Relaxed structures from a DFT study of the etch step (*O)3Si(CF3) + HF(g) + H2O(g) → (*O)2SiF(CF3) + *OH + H2O(g) (HF breaking the Si-O back bond, with H2O as the proton's relay) on α-cristobalite SiO2(101) with 4.9 single silanols per nm²

They can include metastable forms, forms that only their symmetry keeps from distorting, and reference structures, such as a clean host or a free molecule. Many lattices were held, and may come from another functional. Learned potentials proposed many of the starting structures, and made any amorphous part.

A slab (1 C, 4 F, 18 H, 64 O and 32 Si atoms), relaxed in r2SCAN+rVV10 with the first 40 atoms held:
119
Lattice="12.8567 0 0 -2.0524 12.6918 0 0 0 25" pbc="T T F"
H 7.08 2.814 6
H 3.353 5.987 6
H -0.375 9.16 6
H 8.755 12.333 6
H 1.73 0.184 6.474
H 10.859 3.357 6.474
H 7.132 6.53 6.474
H 3.405 9.703 6.474
O 5.86 1.102 7.332
O 2.133 4.275 7.332
O 11.262 7.448 7.332
O 7.535 10.621 7.332
Si 6.589 2.542 7.355
Si 2.862 5.715 7.355
Si -0.866 8.888 7.355
Si 8.264 12.061 7.355
Si 2.254 0.295 7.843
O 9.267 0.518 7.774
Si 11.383 3.467 7.843
O 5.539 3.691 7.774
Si 7.656 6.64 7.843
O 1.812 6.864 7.774
Si 3.929 9.813 7.843
O 10.941 10.037 7.774
O 0 2.816 7.898
O 9.129 5.989 7.898
O 5.402 9.162 7.898
O 1.675 12.335 7.898
Si 5.232 0.017 8.345
O 2.383 1.84 8.29
Si 1.505 3.19 8.345
O 11.512 5.013 8.29
Si 10.634 6.363 8.345
O 7.785 8.186 8.29
Si 6.907 9.536 8.345
O 4.058 11.358 8.29
O 7.806 2.577 8.414
O 4.078 5.75 8.414
O 0.351 8.923 8.414
O 9.481 12.096 8.414
Si 9.11 1.72 8.847
Si 5.376 4.892 8.848
Si 10.777 11.237 8.848
O 10.407 2.681 8.867
O 6.681 5.847 8.866
Si 1.65 8.065 8.853
O 2.954 9.021 8.866
O -0.772 12.188 8.867
O 5.243 0.636 9.843
O 1.543 3.848 9.812
O 10.655 7.008 9.824
O 6.927 10.173 9.828
O 8.957 1.127 10.347
O 5.179 4.293 10.332
O 10.541 10.652 10.332
O 1.46 7.492 10.352
O 0.144 2.147 11.223
Si 4.611 0.411 11.314
Si 0.903 3.579 11.264
O 9.224 5.399 11.31
Si 10.034 6.803 11.296
O 5.506 8.54 11.32
Si 6.329 9.93 11.3
O 1.812 11.67 11.325
O -0.14 4.763 11.609
O 9.034 8.013 11.65
O 3.607 1.615 11.681
O 5.328 11.156 11.667
Si 9.506 1.388 11.848
Si 5.708 4.498 11.847
Si -1.739 10.839 11.833
Si 1.979 7.658 11.878
O -0.282 10.154 11.935
O 7.179 3.843 12.022
O 10.953 0.742 12.117
O 3.459 7.04 12.053
O 9.614 2.958 12.185
O 5.865 6.065 12.199
O -1.566 12.404 12.196
Si 8.696 4.28 12.34
O 2.089 9.214 12.314
O 5.819 0.441 12.409
Si 12.517 1.088 12.357
O 2.07 3.611 12.373
O 11.222 6.791 12.389
Si 4.998 7.412 12.376
O 7.506 9.976 12.395
Si 1.218 10.579 12.364
Si 5.128 12.348 12.727
O 8.428 0.678 12.849
Si 3.389 2.774 12.809
O 4.682 3.752 12.84
Si -0.342 5.891 12.757
O 0.957 6.855 12.84
Si 8.827 9.133 12.813
O 10.111 10.112 12.863
O -0.105 1.735 13.83
O 1.298 11.295 13.812
O 8.746 4.8 13.888
O 5.281 7.906 13.897
H 0.791 1.677 14.195
H 9.594 5.112 14.233
O -0.704 5.197 14.18
H 4.845 8.705 14.215
O 3.06 2.162 14.258
O 8.637 8.478 14.274
H -0.295 4.349 14.385
H 7.754 8.149 14.483
F 4.115 10.503 14.478
C 4.982 11.576 14.475
H 1.165 10.792 14.617
H 7.858 1.965 14.673
H 3.791 2.118 14.911
H 7.813 3.489 14.929
F 6.159 11.091 14.927
O 7.476 2.634 15.253
F 4.522 12.436 15.4
H 6.033 2.437 15.622
F 5.113 2.281 15.916

A slab (1 C, 4 F, 18 H, 64 O and 32 Si atoms), relaxed in r2SCAN+rVV10 with the first 40 atoms held:
119
Lattice="12.8567 0 0 -2.0524 12.6918 0 0 0 25" pbc="T T F"
H 7.08 2.814 6
H 3.353 5.987 6
H -0.375 9.16 6
H 8.755 12.333 6
H 1.73 0.184 6.474
H 10.859 3.357 6.474
H 7.132 6.53 6.474
H 3.405 9.703 6.474
O 5.86 1.102 7.332
O 2.133 4.275 7.332
O 11.262 7.448 7.332
O 7.535 10.621 7.332
Si 6.589 2.542 7.355
Si 2.862 5.715 7.355
Si -0.866 8.888 7.355
Si 8.264 12.061 7.355
Si 2.254 0.295 7.843
O 9.267 0.518 7.774
Si 11.383 3.467 7.843
O 5.539 3.691 7.774
Si 7.656 6.64 7.843
O 1.812 6.864 7.774
Si 3.929 9.813 7.843
O 10.941 10.037 7.774
O 0 2.816 7.898
O 9.129 5.989 7.898
O 5.402 9.162 7.898
O 1.675 12.335 7.898
Si 5.232 0.017 8.345
O 2.383 1.84 8.29
Si 1.505 3.19 8.345
O 11.512 5.013 8.29
Si 10.634 6.363 8.345
O 7.785 8.186 8.29
Si 6.907 9.536 8.345
O 4.058 11.358 8.29
O 7.806 2.577 8.414
O 4.078 5.75 8.414
O 0.351 8.923 8.414
O 9.481 12.096 8.414
Si 9.105 1.717 8.845
O 10.409 2.666 8.847
Si 1.653 8.063 8.845
Si 5.374 4.889 8.85
O 6.681 5.84 8.863
O 2.955 9.021 8.87
Si 10.771 11.24 8.85
O -0.771 12.181 8.865
O 1.582 3.876 9.8
O 10.746 7.012 9.816
O 6.845 10.175 9.838
O 5.285 0.58 9.874
O 8.955 1.142 10.348
O 5.158 4.291 10.336
O 1.485 7.443 10.329
O 10.471 10.707 10.344
O 1.652 11.599 11.115
O 5.819 8.204 11.218
Si 4.603 0.242 11.304
O 0.316 2.167 11.269
Si 1.054 3.601 11.293
O 9.053 5.708 11.326
Si 10.111 6.921 11.285
Si 6.315 9.744 11.297
O 9.281 8.259 11.573
O 3.647 1.462 11.731
Si 9.617 1.653 11.735
O 9.896 3.26 11.669
O 0.015 4.762 11.707
O 7.315 3.822 11.805
Si 5.795 4.357 11.823
Si 2.019 7.677 11.837
O 5.047 10.616 11.825
Si 11.055 10.894 11.839
O -0.408 10.072 11.881
O 11 0.868 12.025
O 3.515 7.097 12.04
Si 8.8 4.351 12.145
O 2.052 9.252 12.181
Si 1.095 10.55 12.212
O -1.53 12.442 12.19
O 2.295 3.626 12.329
Si 5.087 7.295 12.342
Si 12.562 1.135 12.355
O 5.826 5.874 12.368
O 11.261 6.73 12.406
O 7.486 9.981 12.375
O 3.651 12.677 12.494
Si 3.511 2.661 12.814
O 4.901 3.48 12.834
Si -0.256 5.916 12.804
Si 8.849 9.225 12.792
O 8.527 1.457 12.902
O 1.019 6.917 12.851
O 10.043 10.3 12.956
Si 4.605 11.524 13.076
O 1.157 11.344 13.624
H 8.874 1.294 13.785
O -0.068 1.726 13.849
O 9.002 4.605 13.757
O 5.377 8.046 13.762
F 5.876 12.014 13.87
H 9.144 5.513 14.046
O 8.6 8.379 14.156
H 11.976 2.02 14.319
O 3.235 2.137 14.316
O -0.545 5.3 14.277
H 7.668 8.304 14.4
H 2.386 1.707 14.465
H 4.713 8.029 14.455
H 1.064 10.866 14.45
H 10.017 3.332 14.602
H 0.071 4.635 14.596
F 3.059 9.597 14.636
C 3.898 10.667 14.691
O 10.414 2.503 14.946
F 3.267 11.608 15.433
F 4.939 10.236 15.451
H 10.317 2.548 15.902

A slab (1 C, 4 F, 18 H, 64 O and 32 Si atoms), relaxed in r2SCAN+rVV10 with the first 40 atoms held:
119
Lattice="12.8567 0 0 -2.0524 12.6918 0 0 0 25" pbc="T T F"
H 7.08 2.814 6
H 3.353 5.987 6
H -0.375 9.16 6
H 8.755 12.333 6
H 1.73 0.184 6.474
H 10.859 3.357 6.474
H 7.132 6.53 6.474
H 3.405 9.703 6.474
O 5.86 1.102 7.332
O 2.133 4.275 7.332
O 11.262 7.448 7.332
O 7.535 10.621 7.332
Si 6.589 2.542 7.355
Si 2.862 5.715 7.355
Si -0.866 8.888 7.355
Si 8.264 12.061 7.355
Si 2.254 0.295 7.843
O 9.267 0.518 7.774
Si 11.383 3.467 7.843
O 5.539 3.691 7.774
Si 7.656 6.64 7.843
O 1.812 6.864 7.774
Si 3.929 9.813 7.843
O 10.941 10.037 7.774
O 0 2.816 7.898
O 9.129 5.989 7.898
O 5.402 9.162 7.898
O 1.675 12.335 7.898
Si 5.232 0.017 8.345
O 2.383 1.84 8.29
Si 1.505 3.19 8.345
O 11.512 5.013 8.29
Si 10.634 6.363 8.345
O 7.785 8.186 8.29
Si 6.907 9.536 8.345
O 4.058 11.358 8.29
O 7.806 2.577 8.414
O 4.078 5.75 8.414
O 0.351 8.923 8.414
O 9.481 12.096 8.414
Si 9.109 1.725 8.846
Si 10.776 11.234 8.849
O 10.413 2.674 8.867
Si 5.372 4.89 8.852
O 6.68 5.841 8.866
Si 1.653 8.067 8.852
O 2.955 9.025 8.864
O -0.775 12.189 8.869
O 5.286 0.639 9.836
O 1.513 3.833 9.825
O 10.704 6.992 9.827
O 6.909 10.173 9.832
O 5.127 4.294 10.332
O 10.533 10.631 10.326
O 8.938 1.173 10.361
O 1.477 7.501 10.351
O 9.235 5.305 11.18
O 1.792 11.639 11.223
Si 4.622 0.362 11.275
O 0.191 2.133 11.308
Si 0.916 3.588 11.301
Si 10.048 6.706 11.271
O 5.575 8.451 11.293
Si 6.334 9.874 11.308
O 3.602 1.553 11.631
O 9.024 7.91 11.602
O -0.126 4.75 11.687
O 5.306 11.063 11.729
Si 5.688 4.452 11.844
Si 11.093 10.785 11.836
Si 9.464 1.398 11.872
O 7.168 3.81 11.927
Si 1.989 7.679 11.879
O -0.284 10.156 11.938
O 10.922 0.75 12.114
O 3.461 7.048 12.065
O -1.622 12.351 12.215
O 9.56 2.943 12.326
Si 8.659 4.298 12.312
O 5.828 6.005 12.253
O 2.113 9.242 12.296
Si 1.222 10.584 12.32
O 5.791 0.358 12.412
Si 12.488 1.047 12.362
O 2.127 3.621 12.368
O 11.178 6.688 12.423
Si 5.002 7.389 12.393
O 7.534 9.928 12.383
O 8.426 0.602 12.842
Si 3.391 2.701 12.761
O 4.706 3.638 12.844
Si -0.318 5.897 12.834
O 0.937 6.915 12.823
Si 8.817 9.017 12.765
O 10.101 10.006 12.845
Si 5.114 12.286 12.755
O 8.712 5.078 13.729
O 1.284 11.327 13.771
O -0.212 1.603 13.893
O 5.139 8.011 13.878
H 0.681 1.804 14.217
O 2.982 1.989 14.168
H 8.71 7.353 14.244
H 6.023 8.137 14.246
O 8.474 8.288 14.172
H 3.314 1.095 14.317
O -0.386 5.294 14.317
H 1.875 10.941 14.426
H 9.206 4.662 14.466
C 4.973 11.651 14.556
H 11.698 4.83 14.675
F 3.943 10.784 14.761
H 11.256 1.444 14.919
H 9.717 1.125 15
F 6.094 11.017 14.967
O 10.436 1.594 15.444
F 4.776 12.687 15.414
H 10.314 2.959 15.481
F 10.311 3.984 15.487

A slab (1 C, 4 F, 18 H, 64 O and 32 Si atoms), relaxed in r2SCAN+rVV10 with the first 40 atoms held:
119
Lattice="12.8567 0 0 -2.0524 12.6918 0 0 0 25" pbc="T T F"
H 7.08 2.814 6
H 3.353 5.987 6
H -0.375 9.16 6
H 8.755 12.333 6
H 1.73 0.184 6.474
H 10.859 3.357 6.474
H 7.132 6.53 6.474
H 3.405 9.703 6.474
O 5.86 1.102 7.332
O 2.133 4.275 7.332
O 11.262 7.448 7.332
O 7.535 10.621 7.332
Si 6.589 2.542 7.355
Si 2.862 5.715 7.355
Si -0.866 8.888 7.355
Si 8.264 12.061 7.355
Si 2.254 0.295 7.843
O 9.267 0.518 7.774
Si 11.383 3.467 7.843
O 5.539 3.691 7.774
Si 7.656 6.64 7.843
O 1.812 6.864 7.774
Si 3.929 9.813 7.843
O 10.941 10.037 7.774
O 0 2.816 7.898
O 9.129 5.989 7.898
O 5.402 9.162 7.898
O 1.675 12.335 7.898
Si 5.232 0.017 8.345
O 2.383 1.84 8.29
Si 1.505 3.19 8.345
O 11.512 5.013 8.29
Si 10.634 6.363 8.345
O 7.785 8.186 8.29
Si 6.907 9.536 8.345
O 4.058 11.358 8.29
O 7.806 2.577 8.414
O 4.078 5.75 8.414
O 0.351 8.923 8.414
O 9.481 12.096 8.414
Si 1.654 8.069 8.847
Si 9.11 1.724 8.851
O 10.412 2.677 8.864
Si 5.373 4.889 8.851
O 6.68 5.842 8.866
O 2.955 9.025 8.866
Si 10.775 11.234 8.85
O -0.775 12.189 8.868
O 5.282 0.641 9.835
O 1.503 3.829 9.83
O 10.7 6.989 9.828
O 6.91 10.174 9.832
O 5.13 4.288 10.329
O 1.482 7.496 10.346
O 10.534 10.63 10.328
O 8.952 1.168 10.36
O 9.234 5.317 11.216
O 1.75 11.657 11.204
Si 4.603 0.366 11.269
O 0.16 2.137 11.316
Si 0.904 3.576 11.304
Si 10.034 6.72 11.27
O 5.581 8.451 11.292
Si 6.327 9.883 11.308
O 3.593 1.571 11.62
O 9.021 7.929 11.595
O -0.127 4.755 11.701
O 5.285 11.058 11.721
Si 5.695 4.447 11.839
Si 11.083 10.792 11.841
Si 9.453 1.392 11.886
O 7.167 3.797 11.934
Si 2.014 7.709 11.86
O -0.297 10.151 11.953
O 10.912 0.748 12.136
O 3.47 7.06 12.072
O 5.835 6.002 12.238
O -1.626 12.357 12.214
O 9.56 2.942 12.314
Si 8.658 4.292 12.335
O 2.125 9.27 12.262
Si 1.208 10.599 12.312
O 5.753 0.337 12.419
Si 12.473 1.047 12.387
O 2.11 3.623 12.379
O 11.186 6.718 12.409
Si 5.019 7.388 12.392
O 7.521 9.934 12.39
O 8.387 0.603 12.816
Si 3.388 2.71 12.756
O 4.695 3.654 12.84
Si -0.305 5.948 12.782
O 0.956 6.952 12.82
Si 8.807 9.027 12.769
O 10.09 10.014 12.85
Si 5.092 12.282 12.753
O 8.735 5.082 13.742
O 1.27 11.313 13.775
O -0.16 1.612 13.903
O 5.156 7.99 13.884
H 0.762 1.705 14.192
O 2.982 2.005 14.168
H 8.71 7.339 14.227
H 6.04 8.14 14.244
O 8.472 8.275 14.166
O -0.442 5.34 14.296
H 3.376 1.147 14.366
H 1.989 11.027 14.351
C 4.918 11.609 14.538
H 8.655 4.526 14.559
F 3.898 10.692 14.644
H 0.253 5.612 14.903
F 6.025 10.984 14.98
H 11.558 2.49 15.062
H 11.503 4.021 15.121
F 4.627 12.589 15.421
O 11.174 3.223 15.577
H 9.763 3.279 15.69
F 8.77 3.432 15.721

A slab (1 C, 4 F, 18 H, 64 O and 32 Si atoms), relaxed in r2SCAN+rVV10 with the first 40 atoms held:
119
Lattice="12.8567 0 0 -2.0524 12.6918 0 0 0 25" pbc="T T F"
H 7.08 2.814 6
H 3.353 5.987 6
H -0.375 9.16 6
H 8.755 12.333 6
H 1.73 0.184 6.474
H 10.859 3.357 6.474
H 7.132 6.53 6.474
H 3.405 9.703 6.474
O 5.86 1.102 7.332
O 2.133 4.275 7.332
O 11.262 7.448 7.332
O 7.535 10.621 7.332
Si 6.589 2.542 7.355
Si 2.862 5.715 7.355
Si -0.866 8.888 7.355
Si 8.264 12.061 7.355
Si 2.254 0.295 7.843
O 9.267 0.518 7.774
Si 11.383 3.467 7.843
O 5.539 3.691 7.774
Si 7.656 6.64 7.843
O 1.812 6.864 7.774
Si 3.929 9.813 7.843
O 10.941 10.037 7.774
O 0 2.816 7.898
O 9.129 5.989 7.898
O 5.402 9.162 7.898
O 1.675 12.335 7.898
Si 5.232 0.017 8.345
O 2.383 1.84 8.29
Si 1.505 3.19 8.345
O 11.512 5.013 8.29
Si 10.634 6.363 8.345
O 7.785 8.186 8.29
Si 6.907 9.536 8.345
O 4.058 11.358 8.29
O 7.806 2.577 8.414
O 4.078 5.75 8.414
O 0.351 8.923 8.414
O 9.481 12.096 8.414
Si 9.112 1.727 8.848
Si 10.776 11.233 8.847
O 10.412 2.68 8.866
Si 5.371 4.89 8.85
O 6.681 5.838 8.868
Si 1.654 8.067 8.852
O 2.955 9.026 8.864
O -0.776 12.189 8.868
O 5.291 0.641 9.834
O 1.498 3.83 9.828
O 10.688 6.983 9.831
O 6.906 10.176 9.83
O 5.114 4.287 10.326
O 10.529 10.615 10.317
O 8.971 1.186 10.37
O 1.485 7.502 10.351
O 9.237 5.313 11.236
O 1.759 11.644 11.187
Si 4.603 0.357 11.261
O 0.147 2.151 11.318
Si 0.897 3.593 11.306
Si 10.046 6.721 11.285
O 5.59 8.434 11.287
Si 6.323 9.872 11.304
O 3.586 1.557 11.604
O 9.016 7.921 11.611
O -0.129 4.768 11.705
O 5.275 11.043 11.718
Si 5.664 4.439 11.84
Si 11.086 10.783 11.826
Si 9.449 1.382 11.901
O 7.144 3.789 11.921
Si 1.998 7.701 11.877
O -0.294 10.151 11.941
O 3.465 7.064 12.076
O 10.918 0.791 12.204
O -1.63 12.355 12.174
Si 8.615 4.306 12.333
O 5.816 5.988 12.251
O 2.122 9.267 12.276
Si 1.212 10.597 12.303
O 5.752 0.331 12.415
Si 12.501 1.05 12.392
O 9.522 2.94 12.375
O 2.11 3.611 12.372
O 11.19 6.724 12.42
Si 5.012 7.386 12.395
O 7.521 9.941 12.38
Si 3.374 2.686 12.749
O 8.382 0.583 12.815
O 4.687 3.625 12.842
Si -0.308 5.933 12.84
O 0.942 6.953 12.826
Si 8.805 9.036 12.767
O 10.092 10.019 12.842
Si 5.081 12.262 12.753
O 8.692 5.081 13.75
O 1.273 11.35 13.749
O -0.069 1.578 13.913
O 5.169 8.001 13.878
H 10.436 3.085 13.973
O 2.964 1.945 14.144
H 0.865 1.71 14.157
H 6.057 8.146 14.231
O 8.451 8.321 14.179
H 3.308 1.052 14.28
O -0.388 5.359 14.332
H 8.773 7.419 14.306
H 1.925 11.01 14.373
C 4.916 11.592 14.539
H 8.501 4.61 14.588
H 11.823 4.671 14.573
F 3.889 10.695 14.665
H 11.549 2.501 14.852
O 10.837 3.173 14.86
F 6.025 10.953 14.958
F 4.662 12.581 15.425
H 9.549 3.332 15.732
F 8.655 3.613 15.965

A slab (1 C, 4 F, 18 H, 64 O and 32 Si atoms), relaxed in r2SCAN+rVV10 with the first 40 atoms held:
119
Lattice="12.8567 0 0 -2.0524 12.6918 0 0 0 25" pbc="T T F"
H 7.08 2.814 6
H 3.353 5.987 6
H -0.375 9.16 6
H 8.755 12.333 6
H 1.73 0.184 6.474
H 10.859 3.357 6.474
H 7.132 6.53 6.474
H 3.405 9.703 6.474
O 5.86 1.102 7.332
O 2.133 4.275 7.332
O 11.262 7.448 7.332
O 7.535 10.621 7.332
Si 6.589 2.542 7.355
Si 2.862 5.715 7.355
Si -0.866 8.888 7.355
Si 8.264 12.061 7.355
Si 2.254 0.295 7.843
O 9.267 0.518 7.774
Si 11.383 3.467 7.843
O 5.539 3.691 7.774
Si 7.656 6.64 7.843
O 1.812 6.864 7.774
Si 3.929 9.813 7.843
O 10.941 10.037 7.774
O 0 2.816 7.898
O 9.129 5.989 7.898
O 5.402 9.162 7.898
O 1.675 12.335 7.898
Si 5.232 0.017 8.345
O 2.383 1.84 8.29
Si 1.505 3.19 8.345
O 11.512 5.013 8.29
Si 10.634 6.363 8.345
O 7.785 8.186 8.29
Si 6.907 9.536 8.345
O 4.058 11.358 8.29
O 7.806 2.577 8.414
O 4.078 5.75 8.414
O 0.351 8.923 8.414
O 9.481 12.096 8.414
Si 9.111 1.724 8.845
Si 10.775 11.236 8.85
O 10.41 2.68 8.866
Si 5.378 4.892 8.854
O 6.68 5.849 8.864
Si 1.65 8.063 8.856
O 2.953 9.022 8.866
O -0.772 12.185 8.868
O 1.545 3.846 9.812
O 10.684 7.018 9.815
O 6.903 10.181 9.829
O 5.236 0.612 9.854
O 8.954 1.15 10.348
O 5.207 4.299 10.348
O 1.457 7.479 10.349
O 10.509 10.656 10.331
O 0.195 2.102 11.219
O 9.23 5.332 11.187
Si 4.598 0.381 11.322
Si 0.914 3.554 11.262
Si 10.021 6.744 11.253
O 5.507 8.497 11.277
Si 6.299 9.903 11.297
O 1.798 11.644 11.358
O -0.157 4.712 11.612
O 8.996 7.936 11.605
O 3.596 1.59 11.682
O 5.284 11.101 11.717
Si 11.075 10.805 11.84
Si 9.5 1.39 11.854
Si 5.714 4.51 11.874
Si 1.955 7.647 11.884
O -0.321 10.13 11.908
O 10.955 0.753 12.1
O 7.191 3.891 12.098
O 3.434 7.031 12.075
O 9.605 2.95 12.238
O 5.837 6.075 12.24
O -1.608 12.359 12.247
Si 8.729 4.304 12.34
O 2.06 9.204 12.304
O 5.799 0.41 12.43
Si 12.517 1.071 12.359
O 2.089 3.616 12.365
O 11.18 6.734 12.38
Si 4.965 7.429 12.382
O 7.487 9.936 12.387
Si 1.163 10.547 12.381
Si -0.367 5.854 12.744
Si 5.125 12.334 12.736
O 8.442 0.624 12.817
Si 3.395 2.756 12.799
O 4.685 3.731 12.847
O 0.919 6.829 12.824
Si 8.786 9.05 12.763
O 10.066 10.034 12.844
O -0.106 1.75 13.821
O 8.944 5.007 13.797
O 5.096 8.06 13.867
O 1.05 11.14 13.879
H 9.85 4.968 14.14
H 0.793 1.676 14.177
O 3.069 2.068 14.218
O -0.736 5.147 14.166
H 5.984 8.21 14.216
O 8.442 8.326 14.177
H -0.351 4.279 14.337
H 8.712 7.404 14.275
H 1.848 11.296 14.39
C 4.987 11.682 14.539
F 3.836 10.994 14.789
F 5.998 10.89 14.922
H 3.473 2.361 15.06
F 7.026 0.045 15.431
F 4.107 2.628 16.581
H 5.747 0.182 16.798
H 4.452 1.781 16.913
O 4.992 0.433 17.35
H 5.304 0.4 18.26

A slab (1 C, 4 F, 16 H, 63 O and 32 Si atoms), relaxed in r2SCAN+rVV10 with the first 40 atoms held:
116
Lattice="12.8567 0 0 -2.0524 12.6918 0 0 0 25" pbc="T T F"
H 7.08 2.814 6
H 3.353 5.987 6
H -0.375 9.16 6
H 8.755 12.333 6
H 1.73 0.184 6.474
H 10.859 3.357 6.474
H 7.132 6.53 6.474
H 3.405 9.703 6.474
O 5.86 1.102 7.332
O 2.133 4.275 7.332
O 11.262 7.448 7.332
O 7.535 10.621 7.332
Si 6.589 2.542 7.355
Si 2.862 5.715 7.355
Si -0.866 8.888 7.355
Si 8.264 12.061 7.355
Si 2.254 0.295 7.843
O 9.267 0.518 7.774
Si 11.383 3.467 7.843
O 5.539 3.691 7.774
Si 7.656 6.64 7.843
O 1.812 6.864 7.774
Si 3.929 9.813 7.843
O 10.941 10.037 7.774
O 0 2.816 7.898
O 9.129 5.989 7.898
O 5.402 9.162 7.898
O 1.675 12.335 7.898
Si 5.232 0.017 8.345
O 2.383 1.84 8.29
Si 1.505 3.19 8.345
O 11.512 5.013 8.29
Si 10.634 6.363 8.345
O 7.785 8.186 8.29
Si 6.907 9.536 8.345
O 4.058 11.358 8.29
O 7.806 2.577 8.414
O 4.078 5.75 8.414
O 0.351 8.923 8.414
O 9.481 12.096 8.414
Si 9.107 1.719 8.853
O 10.408 2.676 8.864
Si 5.378 4.892 8.851
O 6.68 5.847 8.865
Si 1.649 8.064 8.852
O 2.953 9.025 8.874
Si 10.78 11.238 8.851
O -0.77 12.19 8.867
O 5.235 0.628 9.849
O 1.524 3.85 9.812
O 10.657 7.025 9.816
O 6.93 10.154 9.83
O 5.182 4.3 10.341
O 1.447 7.481 10.345
O 10.577 10.665 10.345
O 8.928 1.149 10.356
O 0.07 2.176 11.217
Si 0.837 3.603 11.244
O 9.143 5.413 11.213
Si 4.577 0.451 11.309
Si 9.965 6.81 11.254
O 5.55 8.39 11.252
Si 6.222 9.869 11.252
O 1.864 11.668 11.4
H 4.16 10.598 11.519
O 5.05 10.973 11.493
O 3.475 1.603 11.58
O -0.193 4.804 11.566
O 8.969 8.037 11.581
Si 9.435 1.418 11.868
Si 5.675 4.466 11.876
Si 1.938 7.655 11.878
Si 11.066 10.883 11.874
O 10.88 0.767 12.145
O 7.159 3.859 12.075
O 3.407 7.026 12.079
O -0.314 10.257 12.07
O 9.586 2.996 12.182
O -1.648 12.449 12.24
Si 8.683 4.33 12.333
O 5.783 6.011 12.311
O 2.074 9.225 12.265
Si 12.434 1.137 12.369
O 1.999 3.639 12.368
O 11.125 6.795 12.384
Si 4.951 7.39 12.391
O 7.383 10.016 12.369
Si 1.219 10.589 12.437
O 5.708 0.65 12.456
Si 3.295 2.746 12.73
Si -0.419 5.913 12.729
Si 8.709 9.155 12.733
O 4.629 3.655 12.804
O 0.87 6.892 12.825
O 9.997 10.136 12.831
O 8.377 0.712 12.871
Si 6.93 0.384 13.451
O -0.176 1.829 13.823
O 8.879 4.995 13.805
O 5.054 8.074 13.852
O 1.334 11.161 13.95
O -0.773 5.176 14.137
O 8.357 8.43 14.145
F 4.783 11.645 14.116
H 0.726 1.76 14.175
O 2.908 2.094 14.165
H 9.775 4.946 14.169
H 5.933 8.283 14.194
H -0.39 4.304 14.295
H 8.716 7.55 14.305
H 2.084 10.877 14.48
H 3.59 1.643 14.675
F 6.758 2.811 14.791
C 6.647 1.487 14.991
F 5.376 1.276 15.492
F 7.493 1.168 15.991

A slab (1 C, 4 F, 16 H, 63 O and 32 Si atoms), relaxed in r2SCAN+rVV10 with the first 40 atoms held:
116
Lattice="12.8567 0 0 -2.0524 12.6918 0 0 0 25" pbc="T T F"
H 7.08 2.814 6
H 3.353 5.987 6
H -0.375 9.16 6
H 8.755 12.333 6
H 1.73 0.184 6.474
H 10.859 3.357 6.474
H 7.132 6.53 6.474
H 3.405 9.703 6.474
O 5.86 1.102 7.332
O 2.133 4.275 7.332
O 11.262 7.448 7.332
O 7.535 10.621 7.332
Si 6.589 2.542 7.355
Si 2.862 5.715 7.355
Si -0.866 8.888 7.355
Si 8.264 12.061 7.355
Si 2.254 0.295 7.843
O 9.267 0.518 7.774
Si 11.383 3.467 7.843
O 5.539 3.691 7.774
Si 7.656 6.64 7.843
O 1.812 6.864 7.774
Si 3.929 9.813 7.843
O 10.941 10.037 7.774
O 0 2.816 7.898
O 9.129 5.989 7.898
O 5.402 9.162 7.898
O 1.675 12.335 7.898
Si 5.232 0.017 8.345
O 2.383 1.84 8.29
Si 1.505 3.19 8.345
O 11.512 5.013 8.29
Si 10.634 6.363 8.345
O 7.785 8.186 8.29
Si 6.907 9.536 8.345
O 4.058 11.358 8.29
O 7.806 2.577 8.414
O 4.078 5.75 8.414
O 0.351 8.923 8.414
O 9.481 12.096 8.414
Si 10.776 11.239 8.848
Si 9.107 1.72 8.85
O 10.409 2.676 8.865
Si 5.378 4.892 8.852
O 6.681 5.845 8.865
Si 1.65 8.066 8.857
O 2.955 9.02 8.869
O -0.77 12.187 8.868
O 5.264 0.622 9.849
O 1.533 3.827 9.825
O 10.665 7.022 9.816
O 6.924 10.159 9.83
O 5.18 4.298 10.343
O 10.531 10.677 10.34
O 8.927 1.146 10.351
O 1.448 7.509 10.361
O 0.095 2.124 11.218
O 9.175 5.375 11.194
O 5.6 8.337 11.244
Si 4.6 0.402 11.297
Si 0.858 3.554 11.259
Si 9.983 6.78 11.253
Si 6.234 9.832 11.251
O 1.854 11.636 11.358
O 5.034 10.906 11.492
O 3.492 1.555 11.558
O -0.169 4.748 11.601
O 8.974 7.99 11.593
Si 9.442 1.397 11.861
Si 5.686 4.442 11.875
Si 1.938 7.666 11.9
H 4.242 10.513 11.882
Si 11.054 10.844 11.859
O -0.326 10.2 11.973
O 10.885 0.729 12.121
O 7.176 3.842 12.052
O 3.415 7.045 12.075
O 9.603 2.97 12.194
Si 8.7 4.307 12.321
O 5.769 5.975 12.345
O 2.046 9.223 12.343
O -1.638 12.403 12.282
Si 12.435 1.093 12.367
O 2.016 3.554 12.395
O 11.147 6.759 12.378
Si 4.965 7.373 12.394
O 7.399 9.977 12.367
Si 1.181 10.587 12.411
O 5.709 0.583 12.471
Si 3.335 2.68 12.721
Si -0.4 5.881 12.741
Si 8.716 9.11 12.741
O 4.656 3.602 12.803
O 0.888 6.857 12.829
O 10.008 10.089 12.833
O 8.383 0.693 12.859
Si 6.948 0.336 13.454
O -0.211 1.799 13.823
O 8.883 4.99 13.788
O 5.072 8.08 13.841
O 1.276 11.184 13.912
O 3.032 1.946 14.146
F 4.856 11.594 14.107
H 0.918 12.063 14.079
H 0.674 1.734 14.207
H 9.774 4.94 14.164
O -0.763 5.161 14.155
H 5.948 8.285 14.191
O 8.368 8.39 14.155
H -0.409 4.276 14.305
H 8.693 7.493 14.296
H 3.771 1.854 14.762
F 6.872 2.771 14.768
C 6.706 1.453 14.993
F 5.436 1.315 15.522
F 7.552 1.112 15.983
